Relaxed structures: P3121 Se(10-10) on F-43m AlAs(110)

4 cells of Se(10-10) on 4 of AlAs(110), with [1-21-3] along [1-1-2]; the film is strained by +4.9% and −0.2% in the plane and −2.6% along its normal. The learned potential PET-MAD placed the film on the substrate, for up to three pairs of terminations. DFT then relaxed up to 6 Å on each side of the interface, with the rest of the substrate held and the rest of the film rigid, and the same atoms of each slab alone.

The interface (Al36As36Se72), relaxed in r2SCAN+rVV10:
144
Lattice="4.0073 5.6672 0 -12.0219 5.6672 0 0 0 51.84" pbc="T T F"
As -6.015 4.08 6.691
As -2.008 4.08 6.691
As 2 4.08 6.691
As -6.015 9.747 6.691
Al -8.018 5.238 7.371
Al -4.011 5.238 7.371
Al -0.003 5.238 7.371
Al -8.018 10.905 7.371
Al -6.01 2.849 8.813
Al -2.003 2.849 8.813
Al 2.004 2.848 8.813
Al -6.01 8.516 8.813
As -0.001 1.425 8.927
As -8.015 7.093 8.927
As -4.008 7.093 8.927
As -0.001 7.093 8.927
As -6.01 4.222 10.89
As -2.003 4.222 10.89
As 2.005 4.222 10.89
Al -8.013 5.652 10.93
Al -4.006 5.652 10.93
Al 0.001 5.652 10.93
As -6.01 9.889 10.89
Al -8.013 11.32 10.93
As 0 1.417 12.912
Al -6.011 2.834 12.912
Al -2.004 2.834 12.912
Al 2.004 2.834 12.912
As -8.015 7.084 12.912
As -4.007 7.084 12.912
As 0 7.084 12.912
Al -6.011 8.501 12.912
Al 0 0 14.916
As -6.011 4.25 14.916
As -2.004 4.25 14.916
As 2.004 4.25 14.916
Al -8.015 5.667 14.916
Al -4.007 5.667 14.916
Al 0 5.667 14.916
As -6.011 9.918 14.916
As 0 1.417 16.92
Al -6.011 2.834 16.92
Al -2.004 2.834 16.92
Al 2.004 2.834 16.92
As -8.015 7.084 16.92
As -4.007 7.084 16.92
As 0 7.084 16.92
Al -6.011 8.501 16.92
As -6.007 4.228 18.905
As 1.986 4.245 18.914
As -2.018 4.252 18.921
Al -7.976 5.657 18.869
Al -0.017 5.667 18.911
Al -4.027 5.684 18.962
Al 4.001 5.662 18.964
As -5.99 9.939 18.951
As -7.966 7.143 20.782
As -0.005 7.119 20.884
Al -10.043 8.43 20.865
Al -2.034 8.502 20.921
As -0.047 1.359 21.035
Al -2.004 2.887 20.966
As -4.03 7.055 21.046
Al -5.972 8.557 20.991
Al -0.125 5.501 22.687
Al -7.763 5.677 22.707
As 2.024 4.295 22.794
Al -4.057 5.298 22.817
As -6.07 4.006 23.005
As -5.905 10.215 22.976
As -2.011 4.054 23.086
Al 0.07 0.262 23.326
Se -7.649 7.59 24.181
Se 0.917 2.822 24.397
Se -0.088 6.772 24.942
Se -5.412 9.165 25.151
Se -4.699 5.96 25.479
Se 3.584 5.613 25.722
Se -9.351 7.474 25.721
Se -2.03 1.578 26.072
Se -5.755 3.921 26.288
Se -1.15 5.108 26.302
Se -7.909 4.706 26.619
Se -2.952 6.371 27.092
Se -4.066 3.753 28.844
Se 0.972 5.164 28.815
Se -10.083 6.527 28.863
Se -5.102 7.996 28.855
Se -0.367 3.336 29.599
Se -1.373 7.54 29.645
Se -6.383 6.138 29.652
Se -7.389 10.381 29.656
Se -2.406 4.298 30.472
Se 2.604 5.715 30.472
Se -8.416 7.132 30.472
Se -3.407 8.548 30.472
Se 1.441 3.098 32.437
Se -4.57 5.931 32.437
Se 0.439 7.348 32.437
Se -5.572 10.182 32.437
Se 0.121 1.254 33.242
Se -5.89 4.088 33.242
Se -0.881 5.505 33.242
Se -6.892 8.338 33.242
Se -1.905 2.173 34.11
Se -7.915 5.006 34.11
Se -2.906 6.423 34.11
Se -8.917 9.257 34.11
Se -4.069 3.806 36.075
Se 0.94 5.223 36.075
Se -10.08 6.64 36.075
Se -5.071 8.057 36.075
Se -0.38 3.379 36.88
Se -6.391 6.213 36.88
Se -1.382 7.63 36.88
Se -7.393 10.463 36.88
Se -2.406 4.298 37.748
Se 2.604 5.715 37.748
Se -8.416 7.132 37.748
Se -3.407 8.548 37.748
Se 1.441 3.098 39.712
Se -4.57 5.931 39.712
Se 0.439 7.348 39.712
Se -5.572 10.182 39.712
Se 0.121 1.254 40.517
Se -5.89 4.088 40.517
Se -0.881 5.505 40.517
Se -6.892 8.338 40.517
Se -1.913 2.178 41.359
Se -7.924 5.012 41.359
Se -2.915 6.429 41.359
Se -8.926 9.262 41.359
Se -4.117 3.913 43.444
Se 0.892 5.33 43.444
Se -10.128 6.747 43.444
Se -5.119 8.164 43.444
Se -0.398 3.522 44.353
Se -6.409 6.355 44.353
Se -1.4 7.772 44.353
Se -7.411 10.605 44.353
Se -2.454 4.403 45.096
Se 2.556 5.82 45.096
Se -8.464 7.237 45.096
Se -3.455 8.653 45.096

The strained slab of P3121 Se(10-10) alone (Se72), relaxed in r2SCAN+rVV10:
72
Lattice="4.0073 5.6672 0 -12.0219 5.6672 0 0 0 33.6" pbc="T T F"
Se 1.471 2.767 6.923
Se -4.541 5.601 6.922
Se 0.469 7.018 6.923
Se -5.542 9.851 6.923
Se 0.135 0.986 7.736
Se -5.876 3.819 7.736
Se -0.867 5.237 7.735
Se -6.878 8.07 7.735
Se -1.919 1.97 8.558
Se -7.93 4.803 8.557
Se -2.921 6.22 8.557
Se -8.932 9.054 8.558
Se -4.09 3.683 10.551
Se 0.92 5.1 10.551
Se -10.1 6.517 10.551
Se -5.091 7.934 10.551
Se -0.385 3.249 11.357
Se -6.396 6.082 11.357
Se -1.387 7.499 11.357
Se -7.398 10.333 11.357
Se -2.428 4.227 12.192
Se 2.582 5.644 12.192
Se -8.438 7.061 12.192
Se -3.429 8.478 12.192
Se 1.419 3.027 14.157
Se -4.592 5.861 14.157
Se 0.417 7.277 14.157
Se -5.594 10.111 14.157
Se 0.099 1.183 14.962
Se -5.912 4.017 14.962
Se -0.903 5.434 14.962
Se -6.914 8.267 14.962
Se -1.927 2.102 15.83
Se -7.938 4.936 15.83
Se -2.929 6.353 15.83
Se -8.939 9.186 15.83
Se -4.091 3.735 17.795
Se 0.918 5.152 17.795
Se -10.102 6.569 17.795
Se -5.093 7.986 17.795
Se -0.402 3.309 18.6
Se -6.413 6.142 18.6
Se -1.404 7.559 18.6
Se -7.415 10.393 18.6
Se -2.428 4.227 19.468
Se 2.582 5.644 19.468
Se -8.438 7.061 19.468
Se -3.429 8.478 19.468
Se 1.419 3.027 21.433
Se -4.592 5.861 21.433
Se 0.417 7.277 21.433
Se -5.594 10.111 21.433
Se 0.099 1.183 22.238
Se -5.912 4.017 22.238
Se -0.903 5.434 22.238
Se -6.914 8.267 22.238
Se -1.935 2.108 23.079
Se -7.946 4.941 23.079
Se -2.937 6.358 23.079
Se -8.948 9.192 23.079
Se -4.139 3.843 25.165
Se 0.87 5.259 25.165
Se -10.15 6.676 25.165
Se -5.141 8.093 25.165
Se -0.42 3.451 26.073
Se -6.431 6.284 26.073
Se -1.422 7.701 26.073
Se -7.433 10.535 26.073
Se -2.476 4.332 26.816
Se 2.534 5.749 26.816
Se -8.487 7.166 26.816
Se -3.477 8.583 26.816
